Relaxed structures: P42/mnm TiO2(101) on R-3m CdCN2(01-12)

3 cells of TiO2(101) on 4 of CdCN2(01-12), with [10-1] along [01-1-1]; the film is strained by +2.7% and −3.4% in the plane and +0.1% along its normal. The learned potential PET-MAD placed the film on the substrate, for up to three pairs of terminations. DFT then relaxed up to 6 Å on each side of the interface, with the rest of the substrate held and the rest of the film rigid, and the same atoms of each slab alone.

The interface (28 C, 28 Cd, 56 N, 96 O and 48 Ti atoms), relaxed in r2SCAN+rVV10:
256
Lattice="0 5.2726 0 -14.1315 0 0 0 0 51.2" pbc="T T F"
N -12.362 1.879 6.54
N -8.829 1.879 6.54
N -5.296 1.879 6.54
N -1.763 1.879 6.54
C -12.362 0.704 6.852
C -8.829 0.704 6.852
C -5.296 0.704 6.852
C -1.764 0.704 6.852
Cd -14.128 3.27 6.939
Cd -10.595 3.27 6.939
Cd -7.062 3.27 6.939
Cd -3.53 3.27 6.939
N -12.363 4.783 7.189
N -8.83 4.783 7.189
N -5.297 4.783 7.189
N -1.764 4.783 7.189
N -10.6 3.132 9.291
N -7.067 3.132 9.291
N -3.534 3.132 9.291
N -0.001 3.132 9.291
Cd -12.366 4.621 9.628
Cd -8.833 4.621 9.628
Cd -5.3 4.621 9.628
Cd -1.767 4.621 9.628
C -10.599 1.978 9.699
C -7.066 1.978 9.699
C -3.533 1.978 9.699
C 0 1.978 9.699
N -10.598 0.822 10.106
N -7.065 0.822 10.106
N -3.532 0.822 10.106
N 0.001 0.822 10.106
N -12.365 4.309 11.989
N -8.832 4.309 11.989
N -5.299 4.309 11.989
N -1.766 4.309 11.989
Cd -10.599 0.538 12.465
Cd -7.066 0.538 12.465
Cd -3.533 0.538 12.465
Cd 0 0.538 12.465
C -12.365 3.175 12.465
C -8.832 3.175 12.465
C -5.299 3.175 12.465
C -1.766 3.175 12.465
N -12.365 2.04 12.941
N -8.832 2.04 12.941
N -5.299 2.04 12.941
N -1.766 2.04 12.941
N -10.599 0.22 14.81
N -7.066 0.22 14.81
N -3.533 0.22 14.81
N 0 0.22 14.81
Cd -12.365 1.722 15.286
Cd -8.832 1.722 15.286
Cd -5.299 1.722 15.286
Cd -1.766 1.722 15.286
C -10.599 4.358 15.286
C -7.066 4.358 15.286
C -3.533 4.358 15.286
C 0 4.358 15.286
N -10.599 3.224 15.762
N -7.066 3.224 15.762
N -3.533 3.224 15.762
N 0 3.224 15.762
N -12.365 1.403 17.632
N -8.832 1.403 17.632
N -5.299 1.403 17.632
N -1.766 1.403 17.632
C -12.365 0.269 18.107
C -8.832 0.269 18.107
C -5.299 0.269 18.107
C -1.766 0.269 18.107
Cd -10.599 2.905 18.107
Cd -7.066 2.905 18.107
Cd -3.533 2.905 18.107
Cd 0 2.905 18.107
N -12.365 4.407 18.583
N -8.832 4.407 18.583
N -5.299 4.407 18.583
N -1.766 4.407 18.583
N -3.508 2.634 20.438
N -7.068 2.679 20.408
N -10.627 2.607 20.484
N -14.125 2.534 20.571
C -7.143 1.508 20.766
C -3.43 1.473 20.833
Cd -5.283 4.215 20.841
Cd -8.863 4.092 20.899
C -10.634 1.503 21.022
Cd -1.74 4.047 20.978
Cd -12.37 4.09 20.989
N -7.207 0.343 21.131
C -14.116 1.422 21.096
N -3.363 0.319 21.234
N -10.642 0.391 21.547
N -14.104 0.298 21.604
N -5.293 1.601 23.088
N -5.372 4.033 23.145
C -5.339 2.787 23.178
N -8.734 3.875 23.245
N -12.226 3.705 23.399
Cd -7.003 0.201 23.487
N -1.923 3.82 23.49
Cd -3.667 0.104 23.63
Cd -10.545 0.008 23.8
C -8.426 2.84 23.825
C -12.31 2.588 23.924
Cd -14.072 4.983 23.907
C -2.311 2.803 24.086
N -8.11 1.827 24.441
N -12.414 1.498 24.47
N -2.731 1.834 24.691
O -5.211 0.54 25.828
O -10.04 0.513 25.859
O -0.538 0.524 25.861
O -0.109 3.233 25.895
O -9.685 3.208 26.007
O -4.85 3.222 25.953
Ti -8.69 1.843 26.509
Ti -3.925 1.823 26.477
Ti -13.378 1.827 26.558
Ti -6.039 4.472 26.738
Ti -1.364 4.445 26.796
Ti -10.812 4.466 26.854
O -12.422 0.106 27.322
O -7.694 0.105 27.253
O -2.954 0.11 27.296
O -11.834 2.778 27.338
O -7.107 2.773 27.279
O -2.355 2.793 27.327
O -9.464 1.643 28.312
O -4.71 1.685 28.316
O -0.03 1.669 28.314
O -5.338 4.338 28.401
O -0.621 4.321 28.429
O -10.045 4.312 28.473
Ti -8.462 0.104 29.019
Ti -3.794 0.135 29.034
Ti -6.231 2.674 29.014
Ti -13.214 0.113 29.06
Ti -10.942 2.655 29.059
Ti -1.551 2.684 29.055
O -11.781 1.152 29.813
O -7.054 1.156 29.779
O -2.352 1.152 29.801
O -12.404 3.803 29.796
O -7.679 3.799 29.781
O -2.979 3.808 29.789
O -14.112 0.094 30.819
O -9.383 0.096 30.813
O -4.687 0.095 30.806
O -10.037 2.717 30.798
O -5.33 2.72 30.789
O -0.617 2.719 30.802
Ti -10.88 1.147 31.541
Ti -6.169 1.147 31.541
Ti -1.459 1.147 31.541
Ti -13.237 3.783 31.541
Ti -8.527 3.783 31.541
Ti -3.816 3.783 31.541
O -12.368 2.228 32.283
O -7.658 2.228 32.283
O -2.947 2.228 32.283
O -11.749 4.864 32.283
O -7.038 4.864 32.283
O -2.328 4.864 32.283
O -10.011 1.153 33.288
O -5.3 1.153 33.288
O -0.59 1.153 33.288
O -14.105 3.79 33.289
O -9.395 3.79 33.289
O -4.684 3.79 33.289
Ti -13.237 2.235 34.031
Ti -8.527 2.235 34.031
Ti -3.816 2.235 34.031
Ti -10.88 4.871 34.031
Ti -6.169 4.871 34.031
Ti -1.459 4.871 34.031
O -12.368 0.68 34.773
O -7.658 0.68 34.773
O -2.947 0.68 34.773
O -11.749 3.316 34.773
O -7.038 3.316 34.773
O -2.328 3.316 34.773
O -14.105 2.243 35.778
O -9.395 2.243 35.778
O -4.684 2.243 35.778
O -10.011 4.878 35.777
O -5.3 4.878 35.777
O -0.59 4.878 35.777
Ti -13.237 0.687 36.52
Ti -8.527 0.687 36.52
Ti -3.816 0.687 36.52
Ti -10.88 3.323 36.52
Ti -6.169 3.323 36.52
Ti -1.459 3.323 36.52
O -11.749 1.768 37.262
O -7.038 1.768 37.262
O -2.328 1.768 37.262
O -12.368 4.405 37.262
O -7.658 4.405 37.262
O -2.947 4.405 37.262
O -14.105 0.694 38.267
O -9.395 0.694 38.267
O -4.684 0.694 38.267
O -10.011 3.33 38.266
O -5.3 3.33 38.266
O -0.59 3.33 38.266
Ti -10.88 1.775 39.009
Ti -6.169 1.775 39.009
Ti -1.459 1.775 39.009
Ti -13.237 4.412 39.009
Ti -8.527 4.412 39.009
Ti -3.816 4.412 39.009
O -12.379 2.858 39.75
O -7.669 2.858 39.75
O -2.958 2.858 39.75
O -11.737 0.222 39.75
O -7.027 0.222 39.75
O -2.316 0.222 39.75
O -10.009 1.78 40.764
O -5.299 1.78 40.764
O -0.588 1.78 40.764
O -14.108 4.417 40.764
O -9.398 4.417 40.764
O -4.687 4.417 40.764
Ti -10.785 0.235 41.529
Ti -6.074 0.235 41.529
Ti -1.364 0.235 41.529
Ti -13.333 2.872 41.529
Ti -8.622 2.872 41.529
Ti -3.912 2.872 41.529
O -12.352 1.266 42.174
O -7.642 1.266 42.174
O -2.931 1.266 42.174
O -11.764 3.901 42.173
O -7.053 3.901 42.173
O -2.343 3.901 42.173
O -10.005 0.178 43.262
O -5.295 0.178 43.262
O -0.584 0.178 43.262
O -14.112 2.812 43.262
O -9.401 2.812 43.262
O -4.691 2.812 43.262
Ti -13.026 1.159 43.864
Ti -8.315 1.159 43.864
Ti -3.605 1.159 43.864
Ti -11.091 3.795 43.864
Ti -6.38 3.795 43.864
Ti -1.67 3.795 43.864
O -11.819 2.351 44.656
O -7.109 2.351 44.656
O -2.398 2.351 44.656
O -12.299 4.986 44.657
O -7.589 4.986 44.657
O -2.878 4.986 44.657

The strained slab of P42/mnm TiO2(101) alone (96 O and 48 Ti atoms), relaxed in r2SCAN+rVV10:
144
Lattice="0 5.2726 0 -14.1315 0 0 0 0 32" pbc="T T F"
O -9.933 0.6 6.623
O -5.221 0.6 6.623
O -0.509 0.599 6.623
O -9.466 3.236 6.623
O -4.757 3.236 6.623
O -0.047 3.236 6.623
Ti -13.433 1.79 7.399
Ti -8.724 1.787 7.399
Ti -4.012 1.789 7.4
Ti -10.675 4.423 7.399
Ti -5.965 4.425 7.399
Ti -1.256 4.426 7.399
O -12.361 0.123 8.021
O -7.652 0.123 8.019
O -2.941 0.122 8.02
O -11.747 2.759 8.019
O -7.037 2.759 8.021
O -2.326 2.758 8.02
O -14.106 1.691 9.1
O -9.397 1.689 9.099
O -4.686 1.69 9.1
O -10.002 4.325 9.099
O -5.292 4.327 9.099
O -0.582 4.327 9.1
Ti -13.145 0.074 9.749
Ti -6.254 2.711 9.749
Ti -1.543 2.711 9.75
Ti -8.434 0.074 9.75
Ti -3.724 0.074 9.75
Ti -10.964 2.711 9.751
O -11.742 1.163 10.514
O -7.032 1.163 10.513
O -2.321 1.163 10.513
O -12.367 3.799 10.513
O -7.656 3.8 10.514
O -2.946 3.8 10.514
O -14.088 0.094 11.525
O -9.377 0.094 11.524
O -4.667 0.094 11.524
O -10.022 2.731 11.524
O -5.311 2.73 11.525
O -0.6 2.73 11.525
Ti -10.876 1.162 12.266
Ti -6.166 1.162 12.266
Ti -1.455 1.162 12.266
Ti -13.233 3.799 12.266
Ti -8.523 3.799 12.266
Ti -3.812 3.799 12.266
O -12.364 2.244 13.008
O -7.654 2.244 13.008
O -2.943 2.244 13.008
O -11.745 4.88 13.008
O -7.034 4.88 13.008
O -2.324 4.88 13.008
O -10.007 1.169 14.013
O -5.296 1.169 14.013
O -0.586 1.169 14.013
O -14.101 3.806 14.014
O -9.391 3.806 14.014
O -4.681 3.806 14.014
Ti -13.233 2.251 14.756
Ti -8.523 2.251 14.756
Ti -3.812 2.251 14.756
Ti -10.876 4.887 14.756
Ti -6.166 4.887 14.756
Ti -1.455 4.887 14.756
O -12.364 0.696 15.498
O -7.654 0.696 15.498
O -2.943 0.696 15.498
O -11.745 3.332 15.498
O -7.034 3.332 15.498
O -2.324 3.332 15.498
O -14.101 2.258 16.503
O -9.391 2.258 16.503
O -4.681 2.258 16.503
O -10.007 4.894 16.502
O -5.296 4.894 16.502
O -0.586 4.894 16.502
Ti -13.233 0.703 17.245
Ti -8.523 0.703 17.245
Ti -3.812 0.703 17.245
Ti -10.876 3.339 17.245
Ti -6.166 3.339 17.245
Ti -1.455 3.339 17.245
O -11.745 1.784 17.987
O -7.034 1.784 17.987
O -2.324 1.784 17.987
O -12.364 4.421 17.987
O -7.654 4.421 17.987
O -2.943 4.421 17.987
O -14.101 0.71 18.992
O -9.391 0.71 18.992
O -4.681 0.71 18.992
O -10.007 3.346 18.991
O -5.296 3.346 18.991
O -0.586 3.346 18.991
Ti -10.876 1.791 19.734
Ti -6.166 1.791 19.734
Ti -1.455 1.791 19.734
Ti -13.233 4.428 19.734
Ti -8.523 4.428 19.734
Ti -3.812 4.428 19.734
O -11.733 0.238 20.475
O -7.023 0.238 20.475
O -2.312 0.238 20.475
O -12.375 2.873 20.475
O -7.665 2.873 20.475
O -2.954 2.873 20.475
O -10.005 1.796 21.489
O -5.295 1.796 21.489
O -0.584 1.796 21.489
O -14.105 4.432 21.489
O -9.394 4.432 21.489
O -4.684 4.432 21.489
Ti -10.781 0.251 22.254
Ti -6.071 0.251 22.254
Ti -1.36 0.251 22.254
Ti -13.329 2.887 22.253
Ti -8.618 2.887 22.253
Ti -3.908 2.887 22.253
O -12.349 1.282 22.899
O -7.638 1.282 22.899
O -2.928 1.282 22.899
O -11.76 3.917 22.898
O -7.049 3.917 22.898
O -2.339 3.917 22.898
O -10.002 0.194 23.987
O -5.291 0.194 23.987
O -0.581 0.194 23.987
O -14.108 2.828 23.986
O -9.398 2.828 23.986
O -4.687 2.828 23.986
Ti -13.022 1.175 24.589
Ti -8.312 1.175 24.589
Ti -3.601 1.175 24.589
Ti -11.087 3.811 24.589
Ti -6.377 3.811 24.589
Ti -1.666 3.811 24.589
O -11.815 2.367 25.381
O -7.105 2.367 25.381
O -2.394 2.367 25.381
O -12.295 5.002 25.382
O -7.585 5.002 25.382
O -2.874 5.002 25.382
